Relaxed structures: I4/mcm Ir3Si(101) on Pnma YFeO3(110)

2 cells of Ir3Si(101) on 1 of YFeO3(110), with [010] along [001]; the film is strained by +0.5% and −1.2% in the plane and +0.5% along its normal. The learned potential PET-MAD placed the film on the substrate, for up to three pairs of terminations. DFT then relaxed up to 6 Å on each side of the interface, with the rest of the substrate held and the rest of the film rigid, and the same atoms of each slab alone.

The interface (20 Fe, 36 Ir, 60 O, 12 Si and 20 Y atoms), relaxed in r2SCAN+rVV10:
148
Lattice="5.2531 0 0 0 9.4075 0 0 0 50.4" pbc="T T F"
O 0.61 1.928 7.596
Y 5.139 4.022 7.608
O 2.923 3.968 7.708
O 4.502 6.119 8.053
Fe 0.044 0.779 8.848
Fe 2.839 5.56 8.774
O 0.977 4.454 9.413
Y 2.405 2.622 9.496
O 2.099 7.083 9.545
O 4.369 8.872 9.745
O 1.621 0.537 9.865
O 4.559 2.222 9.941
Y 5.238 6.773 10.032
O 3.607 4.76 10.351
Fe 2.664 8.552 10.731
Fe 5.207 3.838 11.002
O 1.542 2.841 11.557
Y 0.096 0.847 11.745
O 0.545 5.492 11.878
O 3.674 7.247 11.948
O 1.065 8.214 11.994
O 3.186 0.557 12.145
Y 2.707 5.218 12.343
O 4.205 3.188 12.53
Fe 2.627 2.211 13.105
Fe 0 6.915 13.105
O 1.009 1.217 13.729
Y 2.527 8.67 13.914
O 2.045 3.862 14.054
O 4.244 5.559 14.219
O 1.617 6.611 14.239
O 4.672 8.308 14.404
Y 5.154 3.5 14.545
O 3.636 1.546 14.729
Fe 0 0.551 15.353
Fe 2.627 5.255 15.353
O 1.617 8.965 15.977
Y 0.099 7.01 16.161
O 0.582 2.202 16.302
O 3.636 3.899 16.467
O 1.009 4.951 16.487
O 3.208 6.648 16.651
Y 2.726 1.84 16.792
O 4.244 9.293 16.977
Fe 0 3.595 17.601
Fe 2.627 8.299 17.601
O 1.009 7.305 18.225
Y 2.527 5.35 18.409
O 2.045 0.542 18.55
O 4.244 2.24 18.715
O 1.617 3.291 18.735
O 4.672 4.988 18.899
Y 5.154 0.18 19.04
O 3.636 7.633 19.224
Fe 2.627 1.935 19.848
Fe 0 6.639 19.848
O 1.617 5.645 20.473
Y 0.099 3.69 20.657
O 0.582 8.29 20.798
O 3.636 0.58 20.962
O 1.009 1.631 20.982
O 3.208 3.328 21.147
Y 2.726 7.928 21.288
O 4.244 5.974 21.472
Fe 0 0.276 22.096
Fe 2.627 4.979 22.096
O 1.009 3.985 22.72
Y 2.527 2.031 22.905
O 2.045 6.63 23.045
O 4.244 8.327 23.21
O 1.617 9.379 23.23
O 4.672 1.669 23.395
Y 5.154 6.268 23.536
O 3.636 4.314 23.72
Fe 5.241 3.351 24.313
Fe 2.633 7.981 24.335
O 1.574 2.327 24.963
Y 0.121 0.332 25.143
O 0.6 4.959 25.343
O 3.213 0.011 25.536
O 3.675 6.688 25.456
O 1.038 7.715 25.505
O 4.184 2.703 25.898
Y 2.747 4.671 25.865
Fe 2.641 1.639 26.413
Fe 0.056 6.373 26.76
O 1.122 0.684 27.21
Y 2.571 8.158 27.349
O 4.25 5.027 27.63
O 1.792 6.064 27.724
O 2.084 3.253 27.759
O 3.766 0.907 27.947
Y 5.144 2.994 27.858
O 4.682 7.774 27.901
Fe 5.199 9.247 28.884
Fe 2.819 5.114 28.993
Y 2.488 1.691 29.467
O 1.829 8.752 29.454
O 0.327 1.649 29.597
O 3.865 3.604 29.761
Si 1.785 8.329 31.104
Si 4.316 3.679 31.409
Ir 2.888 6.241 31.444
Ir 0.206 1.536 31.641
Ir 4.619 8.29 31.596
Ir 1.916 3.632 31.858
Ir 0.259 5.745 31.89
Ir 2.878 0.973 32.107
Ir 3.608 4.738 33.612
Ir 0.922 9.358 33.615
Si 4.673 6.884 33.821
Si 1.841 2.156 33.922
Ir 1.903 6.872 33.913
Ir 4.523 2.181 33.983
Ir 0.915 4.367 34.186
Ir 3.557 8.969 34.188
Ir 2.86 3.317 35.812
Ir 0.244 8.003 35.83
Ir 1.906 0.766 36.074
Si 4.493 0.769 36.065
Si 1.893 5.491 36.063
Ir 4.54 5.469 36.092
Ir 0.252 2.925 36.398
Ir 2.878 7.629 36.398
Ir 3.571 1.858 38.015
Ir 0.945 6.562 38.015
Ir 1.915 4.044 38.278
Si 4.55 4.035 38.309
Si 1.924 8.739 38.309
Ir 4.542 8.748 38.278
Ir 0.959 1.517 38.586
Ir 3.585 6.22 38.586
Ir 2.911 0.452 40.213
Ir 0.285 5.155 40.213
Ir 4.574 2.608 40.437
Ir 1.948 7.312 40.437
Si 1.871 2.605 40.586
Si 4.497 7.309 40.586
Ir 0.263 0.062 40.714
Ir 2.89 4.766 40.714
Ir 0.918 3.779 42.455
Ir 3.544 8.483 42.455
Ir 1.84 1.196 42.62
Ir 4.467 5.899 42.62
Si 4.693 1.183 42.733
Si 2.067 5.887 42.733
Ir 3.544 3.239 42.784
Ir 0.918 7.942 42.784

The strained slab of I4/mcm Ir3Si(101) alone (36 Ir and 12 Si atoms), relaxed in r2SCAN+rVV10:
48
Lattice="5.2531 0 0 0 9.4075 0 0 0 25.6" pbc="T T F"
Ir 0.189 1.547 7.17
Si 4.283 3.616 7.239
Ir 2.816 6.25 7.17
Si 1.656 8.32 7.239
Ir 1.884 3.589 7.38
Ir 4.511 8.293 7.38
Ir 2.849 1.023 7.561
Ir 0.223 5.727 7.561
Ir 0.89 0.096 9.25
Ir 3.517 4.8 9.25
Si 1.951 2.23 9.463
Ir 4.472 2.248 9.511
Si 4.578 6.934 9.463
Ir 1.845 6.952 9.511
Ir 0.885 4.381 9.784
Ir 3.511 9.085 9.784
Ir 2.833 3.342 11.413
Ir 0.207 8.046 11.413
Ir 1.877 0.801 11.69
Si 4.47 0.806 11.684
Si 1.843 5.51 11.684
Ir 4.504 5.505 11.69
Ir 0.207 2.962 11.996
Ir 2.834 7.666 11.996
Ir 3.527 1.895 13.612
Ir 0.901 6.599 13.612
Ir 1.871 4.082 13.875
Si 4.506 4.072 13.907
Si 1.879 8.776 13.907
Ir 4.497 8.786 13.875
Ir 0.914 1.554 14.184
Ir 3.541 6.258 14.184
Ir 2.867 0.489 15.81
Ir 0.24 5.193 15.81
Ir 4.53 2.646 16.034
Ir 1.903 7.349 16.034
Si 1.826 2.642 16.183
Si 4.453 7.346 16.183
Ir 0.219 0.1 16.311
Ir 2.845 4.804 16.311
Ir 0.873 3.817 18.053
Ir 3.5 8.52 18.053
Ir 1.796 1.233 18.218
Ir 4.422 5.937 18.218
Si 4.649 1.221 18.331
Si 2.022 5.924 18.331
Ir 3.5 3.276 18.381
Ir 0.874 7.98 18.381

The interface (20 Fe, 36 Ir, 60 O, 12 Si and 20 Y atoms), relaxed in r2SCAN+rVV10:
148
Lattice="5.2531 0 0 0 9.4075 0 0 0 50.4" pbc="T T F"
O 0.538 9.022 7.506
O 3.393 1.252 7.914
Y 2.548 8.656 7.983
O 3.698 6.58 8.058
Fe 5.028 0.721 8.708
Fe 2.511 5.604 8.995
O 1.206 4.359 9.182
Y 2.589 2.501 9.541
O 1.83 7.228 9.729
O 1.544 0.527 9.926
O 4.13 8.871 9.922
O 4.782 2.257 9.954
Y 4.962 6.833 10.009
O 3.693 4.801 10.291
Fe 0.086 3.873 10.898
Fe 2.529 8.58 11.004
O 1.642 2.903 11.597
Y 0.084 0.934 11.762
O 0.578 5.533 11.812
O 3.618 7.202 12.035
O 3.18 0.582 12.236
O 0.999 8.287 12.163
Y 2.74 5.135 12.385
O 4.251 3.189 12.535
Fe 2.627 2.211 13.17
Fe 0 6.915 13.17
O 1.009 1.217 13.794
Y 2.527 8.67 13.978
O 2.045 3.862 14.119
O 4.244 5.559 14.284
O 1.617 6.611 14.304
O 4.672 8.308 14.468
Y 5.154 3.5 14.609
O 3.636 1.546 14.793
Fe 0 0.551 15.418
Fe 2.627 5.255 15.418
O 1.617 8.965 16.042
Y 0.099 7.01 16.226
O 0.582 2.202 16.367
O 3.636 3.899 16.531
O 1.009 4.951 16.552
O 3.208 6.648 16.716
Y 2.726 1.84 16.857
O 4.244 9.293 17.041
Fe 0 3.595 17.665
Fe 2.627 8.299 17.665
O 1.009 7.305 18.29
Y 2.527 5.35 18.474
O 2.045 0.542 18.615
O 4.244 2.24 18.779
O 1.617 3.291 18.799
O 4.672 4.988 18.964
Y 5.154 0.18 19.105
O 3.636 7.633 19.289
Fe 2.627 1.935 19.913
Fe 0 6.639 19.913
O 1.617 5.645 20.537
Y 0.099 3.69 20.721
O 0.582 8.29 20.862
O 3.636 0.58 21.027
O 1.009 1.631 21.047
O 3.208 3.328 21.212
Y 2.726 7.928 21.353
O 4.244 5.974 21.537
Fe 0 0.276 22.161
Fe 2.627 4.979 22.161
O 1.009 3.985 22.785
Y 2.527 2.031 22.969
O 2.045 6.63 23.11
O 4.244 8.327 23.275
O 1.617 9.379 23.295
O 4.672 1.669 23.459
Y 5.154 6.268 23.6
O 3.636 4.314 23.785
Fe 0.011 3.32 24.408
Fe 2.633 8.045 24.436
O 1.664 2.361 25.022
Y 0.111 0.43 25.276
O 0.549 4.989 25.352
O 3.612 6.632 25.477
O 0.979 7.772 25.594
Y 2.694 4.574 25.776
O 3.222 9.378 25.792
O 4.316 2.596 26.053
Fe 5.153 6.44 26.604
Fe 2.701 1.638 26.719
O 1.067 0.764 27.328
O 2.063 3.306 27.539
Y 2.341 8.219 27.616
O 1.523 6.083 27.683
O 4.22 4.863 27.797
O 4.489 7.747 28.032
Y 0.006 2.759 28.127
O 3.724 1.085 28.431
Fe 2.484 4.733 28.72
Y 5.228 6.235 29.516
Fe 4.784 9.379 29.459
O 1.231 8.31 29.674
O 0.951 4.179 29.763
O 3.032 6.07 29.847
Si 1.484 8.559 31.346
Ir 0.286 1.232 31.643
Ir 1.132 3.901 31.841
Ir 2.914 6.032 31.813
Ir 3.814 8.631 31.88
Si 3.964 3.905 32.031
Ir 2.846 1.766 32.099
Ir 0.301 6.547 32.284
Ir 4.841 2.688 33.856
Ir 2.224 7.464 33.876
Si 3.764 0.561 34.004
Ir 1.272 0.577 34.086
Si 1.217 5.282 34.082
Ir 3.893 5.29 34.164
Ir 2.214 3.152 34.31
Ir 4.856 7.879 34.422
Ir 0.305 4.139 36.021
Ir 2.91 8.901 36.027
Si 1.325 1.973 36.225
Ir 3.868 2.015 36.303
Ir 1.257 6.703 36.3
Si 3.89 6.73 36.313
Ir 2.914 4.551 36.598
Ir 0.287 9.254 36.598
Ir 2.22 0.914 38.215
Ir 4.847 5.617 38.215
Ir 1.25 3.431 38.478
Si 3.868 3.44 38.509
Si 1.242 8.144 38.509
Ir 3.877 8.135 38.478
Ir 4.833 1.255 38.786
Ir 2.206 5.959 38.786
Ir 2.881 2.32 40.413
Ir 0.254 7.024 40.413
Ir 1.218 0.164 40.637
Ir 3.844 4.867 40.637
Si 3.921 0.167 40.786
Si 1.295 4.871 40.786
Ir 0.276 2.709 40.914
Ir 2.902 7.413 40.914
Ir 2.247 3.696 42.655
Ir 4.874 8.4 42.655
Ir 3.952 1.576 42.821
Ir 1.325 6.28 42.821
Si 1.098 1.589 42.933
Si 3.725 6.292 42.933
Ir 4.874 4.237 42.984
Ir 2.247 8.941 42.984
